Relaxed structures: Fm-3m GeTe(100) on Pmn21 Cu2CdSiSe4(010)

6 cells of GeTe(100) on 2 of Cu2CdSiSe4(010), with [011] along [100]; the film is strained by +4.0% and −5.0% in the plane and +0.2% along its normal. The learned potential PET-MAD placed the film on the substrate, for up to three pairs of terminations. DFT then relaxed up to 6 Å on each side of the interface, with the rest of the substrate held and the rest of the film rigid, and the same atoms of each slab alone.

The interface (16 Cd, 32 Cu, 48 Ge, 64 Se, 16 Si and 48 Te atoms), relaxed in r2SCAN+rVV10:
224
Lattice="0 7.9889 0 -13.1128 0 0 0 0 64" pbc="T T F"
Se -7.396 2.194 7.586
Se -0.84 2.194 7.586
Se -7.393 5.81 7.59
Se -0.837 5.81 7.59
Cu -9.556 2.037 8.423
Cu -3 2.037 8.423
Se -10.867 3.993 8.414
Se -4.311 3.993 8.414
Cu -9.558 5.947 8.429
Cu -3.002 5.947 8.429
Si -6.614 4 8.741
Si -0.057 4 8.741
Cd -6.699 0.011 8.926
Cd -0.143 0.011 8.926
Se -10.552 -0.001 9.024
Se -3.996 -0.001 9.024
Cd -9.869 3.994 10.92
Cd -3.313 3.994 10.92
Se -7.203 3.996 10.977
Se -0.646 3.996 10.977
Si -9.88 0.001 11.208
Si -3.323 0.001 11.208
Se -7.596 0 11.409
Se -1.04 0 11.409
Cu -6.556 2.005 12.16
Cu 0 2.005 12.16
Cu -6.556 5.984 12.16
Cu 0 5.984 12.16
Se -10.726 1.82 12.289
Se -4.169 1.82 12.289
Se -10.726 6.169 12.289
Se -4.169 6.169 12.289
Se -7.448 2.175 14.412
Se -0.891 2.175 14.412
Se -7.448 5.814 14.412
Se -0.891 5.814 14.412
Cu -9.835 1.989 14.542
Cu -3.278 1.989 14.542
Cu -9.835 6 14.542
Cu -3.278 6 14.542
Se -10.873 3.994 15.334
Se -4.316 3.994 15.334
Si -6.609 3.994 15.534
Si -0.053 3.994 15.534
Se -10.487 0 15.727
Cd -6.58 0 15.705
Se -3.93 0 15.727
Cd -0.023 0 15.705
Se -7.209 3.994 17.749
Se -0.652 3.994 17.749
Cd -9.858 3.994 17.771
Cd -3.301 3.994 17.771
Si -9.887 0 17.942
Si -3.331 0 17.942
Se -7.594 0 18.142
Se -1.038 0 18.142
Cu -6.556 2.005 18.934
Cu 0 2.005 18.934
Cu -6.556 5.984 18.934
Cu 0 5.984 18.934
Se -10.726 1.82 19.063
Se -4.169 1.82 19.063
Se -10.726 6.169 19.063
Se -4.169 6.169 19.063
Se -7.448 2.175 21.187
Se -0.891 2.175 21.187
Se -7.448 5.814 21.187
Se -0.891 5.814 21.187
Cu -9.835 1.989 21.316
Cu -3.278 1.989 21.316
Cu -9.835 6 21.316
Cu -3.278 6 21.316
Se -10.873 3.994 22.108
Se -4.316 3.994 22.108
Si -6.609 3.994 22.308
Si -0.053 3.994 22.308
Se -10.487 0 22.501
Cd -6.58 0 22.48
Se -3.93 0 22.501
Cd -0.023 0 22.48
Cd -9.858 3.994 24.545
Se -7.209 3.994 24.523
Cd -3.301 3.994 24.545
Se -0.652 3.994 24.523
Si -9.887 0 24.716
Si -3.331 0 24.716
Se -7.594 0 24.917
Se -1.038 0 24.917
Cu -6.556 2.005 25.709
Cu 0 2.005 25.709
Cu -6.556 5.984 25.709
Cu 0 5.984 25.709
Se -10.726 1.82 25.838
Se -4.169 1.82 25.838
Se -10.726 6.169 25.838
Se -4.169 6.169 25.838
Se -7.448 2.175 27.962
Se -0.891 2.175 27.962
Se -7.448 5.814 27.962
Se -0.891 5.814 27.962
Cu -9.832 1.975 28.089
Cu -3.272 1.978 28.085
Cu -9.832 6.009 28.088
Cu -3.272 6.006 28.084
Se -4.328 3.993 28.814
Se -10.864 3.992 28.861
Si -6.609 3.994 29.093
Si -0.042 3.994 29.059
Cd -6.583 0.001 29.241
Se -3.936 7.986 29.235
Cd -0.043 0 29.31
Se -10.493 7.986 29.257
Cd -9.868 3.984 31.311
Se -7.206 3.982 31.337
Cd -3.403 3.982 31.262
Se -0.725 3.989 31.255
Si -9.908 7.979 31.481
Si -3.366 7.98 31.456
Se -7.591 7.974 31.678
Se -1.061 7.984 31.786
Cu -12.91 1.945 31.914
Cu -12.912 6.034 31.915
Cu -6.503 1.958 32.475
Cu -6.503 6.001 32.477
Se -10.699 1.818 32.607
Se -4.108 1.819 32.595
Se -4.107 6.149 32.59
Se -10.7 6.15 32.605
Ge -7.129 1.987 34.805
Ge -7.131 5.947 34.803
Te -0.14 3.963 35.436
Te -8.814 3.966 35.511
Te -8.785 7.961 35.538
Te -0.15 7.957 35.531
Ge -2.785 1.947 35.657
Ge -11.365 1.953 35.7
Te -4.694 3.966 35.653
Ge -11.366 5.972 35.7
Ge -2.784 5.982 35.658
Te -4.715 7.959 35.748
Ge -0.347 3.96 38.315
Ge -9.009 3.961 38.438
Ge -8.993 7.955 38.43
Ge -0.342 7.955 38.353
Te -11.012 1.963 38.501
Te -2.322 1.965 38.451
Ge -4.781 3.961 38.473
Te -11.013 5.958 38.5
Te -2.322 5.955 38.451
Ge -4.79 7.955 38.502
Te -6.703 1.965 38.608
Te -6.702 5.956 38.608
Ge -11.042 1.964 41.505
Ge -6.671 1.964 41.505
Ge -2.3 1.964 41.505
Te -8.856 3.962 41.505
Te -4.485 3.962 41.505
Te -0.115 3.962 41.505
Ge -11.042 5.959 41.505
Ge -6.671 5.959 41.505
Ge -2.3 5.959 41.505
Te -8.856 7.956 41.505
Te -4.485 7.956 41.505
Te -0.115 7.956 41.505
Te -11.042 1.964 44.483
Te -6.671 1.964 44.483
Te -2.3 1.964 44.483
Ge -8.856 3.962 44.483
Ge -4.485 3.962 44.483
Ge -0.115 3.962 44.483
Te -11.042 5.959 44.483
Te -6.671 5.959 44.483
Te -2.3 5.959 44.483
Ge -8.856 7.956 44.483
Ge -4.485 7.956 44.483
Ge -0.115 7.956 44.483
Ge -11.042 1.964 47.46
Ge -6.671 1.964 47.46
Ge -2.3 1.964 47.46
Te -8.856 3.962 47.46
Te -4.485 3.962 47.46
Te -0.115 3.962 47.46
Ge -11.042 5.959 47.46
Ge -6.671 5.959 47.46
Ge -2.3 5.959 47.46
Te -8.856 7.956 47.46
Te -4.485 7.956 47.46
Te -0.115 7.956 47.46
Te -11.042 1.964 50.437
Te -6.671 1.964 50.437
Te -2.3 1.964 50.437
Ge -8.856 3.962 50.437
Ge -4.485 3.962 50.437
Ge -0.115 3.962 50.437
Te -11.042 5.959 50.437
Te -6.671 5.959 50.437
Te -2.3 5.959 50.437
Ge -8.856 7.956 50.437
Ge -4.485 7.956 50.437
Ge -0.115 7.956 50.437
Te -8.981 3.96 53.449
Te -4.61 3.96 53.449
Te -0.239 3.96 53.449
Te -8.981 7.954 53.449
Te -4.61 7.954 53.449
Te -0.239 7.954 53.449
Ge -10.943 1.965 53.549
Ge -6.572 1.965 53.549
Ge -2.201 1.965 53.549
Ge -10.943 5.959 53.549
Ge -6.572 5.959 53.549
Ge -2.201 5.959 53.549
Ge -13.058 3.961 56.238
Ge -8.688 3.961 56.238
Ge -4.317 3.961 56.238
Ge -13.058 7.956 56.238
Ge -8.688 7.956 56.238
Ge -4.317 7.956 56.238
Te -11.207 1.96 56.406
Te -6.836 1.96 56.406
Te -2.465 1.96 56.406
Te -11.207 5.955 56.406
Te -6.836 5.955 56.406
Te -2.465 5.955 56.406

The strained slab of Fm-3m GeTe(100) alone (48 Ge and 48 Te atoms), relaxed in r2SCAN+rVV10:
96
Lattice="0 7.9889 0 -13.1128 0 0 0 0 34.56" pbc="T T F"
Te -8.88 3.946 6.84
Te -4.51 3.946 6.84
Te -0.139 3.946 6.84
Te -8.88 7.94 6.84
Te -4.51 7.94 6.84
Te -0.138 7.94 6.84
Ge -11.347 1.949 7.054
Ge -6.976 1.948 7.054
Ge -2.606 1.948 7.055
Ge -11.347 5.943 7.055
Ge -6.977 5.943 7.055
Ge -2.605 5.943 7.054
Ge -9.082 3.947 9.662
Ge -4.712 3.947 9.662
Ge -0.341 3.947 9.662
Ge -9.082 7.942 9.662
Ge -4.712 7.942 9.662
Ge -0.341 7.941 9.662
Te -11.071 1.95 9.798
Te -6.7 1.95 9.799
Te -2.329 1.949 9.799
Te -11.071 5.944 9.799
Te -6.7 5.944 9.799
Te -2.329 5.944 9.799
Ge -11.11 1.95 12.819
Ge -6.739 1.95 12.819
Ge -2.368 1.95 12.819
Te -8.924 3.947 12.819
Te -4.553 3.947 12.819
Te -0.182 3.947 12.819
Ge -11.11 5.944 12.819
Ge -6.739 5.944 12.819
Ge -2.368 5.944 12.819
Te -8.924 7.941 12.819
Te -4.553 7.941 12.819
Te -0.182 7.941 12.819
Te -11.11 1.95 15.796
Te -6.739 1.95 15.796
Te -2.368 1.95 15.796
Ge -8.924 3.947 15.796
Ge -4.553 3.947 15.796
Ge -0.182 3.947 15.796
Te -11.11 5.944 15.796
Te -6.739 5.944 15.796
Te -2.368 5.944 15.796
Ge -8.924 7.941 15.796
Ge -4.553 7.941 15.796
Ge -0.182 7.941 15.796
Ge -11.11 1.95 18.773
Ge -6.739 1.95 18.773
Ge -2.368 1.95 18.773
Te -8.924 3.947 18.773
Te -4.553 3.947 18.773
Te -0.182 3.947 18.773
Ge -11.11 5.944 18.773
Ge -6.739 5.944 18.773
Ge -2.368 5.944 18.773
Te -8.924 7.941 18.773
Te -4.553 7.941 18.773
Te -0.182 7.941 18.773
Te -11.11 1.95 21.75
Te -6.739 1.95 21.75
Te -2.368 1.95 21.75
Ge -8.924 3.947 21.75
Ge -4.553 3.947 21.75
Ge -0.182 3.947 21.75
Te -11.11 5.944 21.75
Te -6.739 5.944 21.75
Te -2.368 5.944 21.75
Ge -8.924 7.941 21.75
Ge -4.553 7.941 21.75
Ge -0.182 7.941 21.75
Te -9.049 3.945 24.762
Te -4.678 3.945 24.762
Te -0.307 3.945 24.762
Te -9.049 7.94 24.762
Te -4.678 7.94 24.762
Te -0.307 7.94 24.762
Ge -11.011 1.95 24.862
Ge -6.64 1.95 24.862
Ge -2.269 1.95 24.862
Ge -11.011 5.945 24.862
Ge -6.64 5.945 24.862
Ge -2.269 5.945 24.862
Ge -8.755 3.947 27.551
Ge -4.384 3.947 27.551
Ge -0.013 3.947 27.551
Ge -8.755 7.941 27.551
Ge -4.384 7.941 27.551
Ge -0.013 7.941 27.551
Te -11.275 1.946 27.719
Te -6.904 1.946 27.719
Te -2.533 1.946 27.719
Te -11.275 5.94 27.719
Te -6.904 5.94 27.719
Te -2.533 5.94 27.719
